Relaxed crystal structures

SbPCl4F6 (P4/n), relaxed in r2SCAN+D4:
{"group": "P4/n", "origin": 2, "cell": {"a": 8.48, "c": 6.486}, "sites": [["Sb", "2c", 0.25, 0.25, 0.3433], ["P", "2a", 0.25, 0.75, 0], ["Cl", "8g", 0.0694, 0.7007, 0.1733], ["F", "2c", 0.25, 0.25, 0.0527], ["F", "2c", 0.25, 0.25, 0.636], ["F", "8g", 0.0426, 0.3337, 0.3444]]}

PClF2 (Pnma), relaxed in r2SCAN+D4:
{"group": "Pnma", "cell": {"a": 7.595, "b": 7.89, "c": 5.578}, "sites": [["P", "4c", 0.0285, 0.25, 0.0327], ["Cl", "4c", 0.0513, 0.25, 0.6645], ["F", "8d", 0.1604, 0.0998, 0.0889]]}

(PCl3)(POCl3) (P-1), relaxed in r2SCAN+D4:
{"group": "P-1", "cell": {"a": 10.215, "b": 8.429, "c": 5.869, "alpha": 85.66, "beta": 99.76, "gamma": 103.25}, "sites": [["P", "2i", 0.1512, 0.8318, 0.3412], ["P", "2i", 0.2652, 0.2706, 0.002], ["Cl", "2i", 0.3556, 0.8408, 0.4772], ["Cl", "2i", 0.0928, 0.5899, 0.2638], ["Cl", "2i", 0.0744, 0.8288, 0.6438], ["Cl", "2i", 0.3273, 0.3055, 0.3397], ["Cl", "2i", 0.3984, 0.1535, -0.0845], ["Cl", "2i", 0.3126, 0.4929, 0.8528], ["O", "2i", 0.1233, 0.1868, -0.0572]]}

(PCl3)(POCl3) (P-1), relaxed in r2SCAN+D4:
{"group": "P-1", "cell": {"a": 9.545, "b": 8.308, "c": 6.224, "alpha": 78.91, "beta": 101.32, "gamma": 92.37}, "sites": [["P", "2i", 0.0836, 0.8807, 0.2905], ["P", "2i", 0.3297, 0.2639, -0.0224], ["Cl", "2i", 0.2876, 0.8934, 0.4791], ["Cl", "2i", 0.1109, 0.6826, 0.1458], ["Cl", "2i", -0.0176, 0.7651, 0.544], ["Cl", "2i", 0.3711, 0.3259, 0.2789], ["Cl", "2i", 0.5211, 0.2214, -0.083], ["Cl", "2i", 0.2681, 0.4744, 0.7709], ["O", "2i", 0.2285, 0.1286, -0.0413]]}

(PCl3)(POCl3) (P-1), relaxed in r2SCAN+rVV10:
{"group": "P-1", "cell": {"a": 9.454, "b": 8.198, "c": 6.151, "alpha": 79.12, "beta": 101.54, "gamma": 92.56}, "sites": [["P", "2i", 0.0831, 0.8816, 0.2901], ["P", "2i", 0.3302, 0.264, -0.023], ["Cl", "2i", 0.2894, 0.8955, 0.4824], ["Cl", "2i", 0.1104, 0.6791, 0.1461], ["Cl", "2i", -0.0188, 0.7653, 0.5471], ["Cl", "2i", 0.3727, 0.3277, 0.2819], ["Cl", "2i", 0.523, 0.221, -0.0849], ["Cl", "2i", 0.2677, 0.4766, 0.7682], ["O", "2i", 0.2278, 0.1263, -0.0419]]}

PH2Cl (Pnma), relaxed in r2SCAN+D4:
{"group": "Pnma", "cell": {"a": 7.603, "b": 6.797, "c": 5.382}, "sites": [["P", "4c", 0.0892, 0.25, 0.063], ["Cl", "4c", 0.0699, 0.25, 0.6763], ["H", "8d", 0.2177, 0.0992, 0.0813]]}

(PBr3)(POCl3) (P-1), relaxed in r2SCAN+D4:
{"group": "P-1", "cell": {"a": 9.716, "b": 9.045, "c": 6.132, "alpha": 81.42, "beta": 101.63, "gamma": 96.03}, "sites": [["P", "2i", 0.0969, 0.8679, 0.302], ["P", "2i", 0.3122, 0.283, -0.0151], ["Br", "2i", 0.317, 0.9221, 0.4901], ["Br", "2i", 0.1274, 0.6469, 0.1991], ["Br", "2i", -0.0113, 0.7871, 0.5931], ["Cl", "2i", 0.3801, 0.3498, 0.2874], ["Cl", "2i", 0.4845, 0.2212, -0.0971], ["Cl", "2i", 0.2696, 0.4725, 0.7801], ["O", "2i", 0.1948, 0.1681, -0.0224]]}

(PBr3)(POCl3) (P-1), relaxed in r2SCAN+D4:
{"group": "P-1", "cell": {"a": 9.733, "b": 8.716, "c": 6.396, "alpha": 78.28, "beta": 101.52, "gamma": 91.21}, "sites": [["P", "2i", 0.0813, 0.8905, 0.2849], ["P", "2i", 0.3236, 0.2634, -0.0178], ["Cl", "2i", 0.2805, 0.8968, 0.4723], ["Cl", "2i", 0.1105, 0.7036, 0.1427], ["Cl", "2i", -0.0186, 0.7795, 0.5299], ["Br", "2i", 0.3679, 0.3231, 0.304], ["Br", "2i", 0.5283, 0.2213, -0.0869], ["Br", "2i", 0.2482, 0.4837, 0.7623], ["O", "2i", 0.2277, 0.1328, -0.0344]]}

(PCl3)(POCl2F) (P-1), relaxed in r2SCAN+D4:
{"group": "P-1", "cell": {"a": 8.928, "b": 7.937, "c": 6.514, "alpha": 81.44, "beta": 101.52, "gamma": 92.43}, "sites": [["P", "2i", 0.1115, 0.8743, 0.2779], ["P", "2i", 0.3408, 0.2284, -0.0198], ["Cl", "2i", 0.3424, 0.8429, 0.4115], ["Cl", "2i", 0.0829, 0.6837, 0.0896], ["Cl", "2i", 0.0211, 0.7553, 0.53], ["Cl", "2i", 0.3111, 0.3051, 0.2457], ["F", "2i", 0.5125, 0.1872, 0.0316], ["Cl", "2i", 0.3326, 0.4391, 0.7712], ["O", "2i", 0.241, 0.0899, -0.0894]]}

(PBrCl2)(POCl3) (P-1), relaxed in r2SCAN+D4:
{"group": "P-1", "cell": {"a": 9.657, "b": 8.515, "c": 6.121, "alpha": 80.47, "beta": 100.33, "gamma": 94.23}, "sites": [["P", "2i", 0.087, 0.8753, 0.2959], ["P", "2i", 0.3153, 0.2795, -0.0258], ["Br", "2i", 0.3051, 0.9093, 0.4967], ["Cl", "2i", 0.1181, 0.6769, 0.1595], ["Cl", "2i", -0.0146, 0.7686, 0.5561], ["Cl", "2i", 0.3686, 0.3475, 0.2766], ["Cl", "2i", 0.4967, 0.2241, -0.101], ["Cl", "2i", 0.266, 0.4823, 0.7681], ["O", "2i", 0.2056, 0.1525, -0.0371]]}

(PBrCl2)(POBr3) (P-1), relaxed in r2SCAN+D4:
{"group": "P-1", "cell": {"a": 9.789, "b": 8.849, "c": 6.361, "alpha": 79.84, "beta": 100.75, "gamma": 92.88}, "sites": [["P", "2i", 0.0854, 0.889, 0.2881], ["P", "2i", 0.3105, 0.2765, -0.0224], ["Br", "2i", 0.2998, 0.911, 0.4882], ["Cl", "2i", 0.1183, 0.705, 0.1448], ["Cl", "2i", -0.0144, 0.7794, 0.5339], ["Br", "2i", 0.3625, 0.3439, 0.297], ["Br", "2i", 0.5081, 0.2233, -0.1013], ["Br", "2i", 0.2464, 0.4904, 0.7602], ["O", "2i", 0.2077, 0.1509, -0.0341]]}
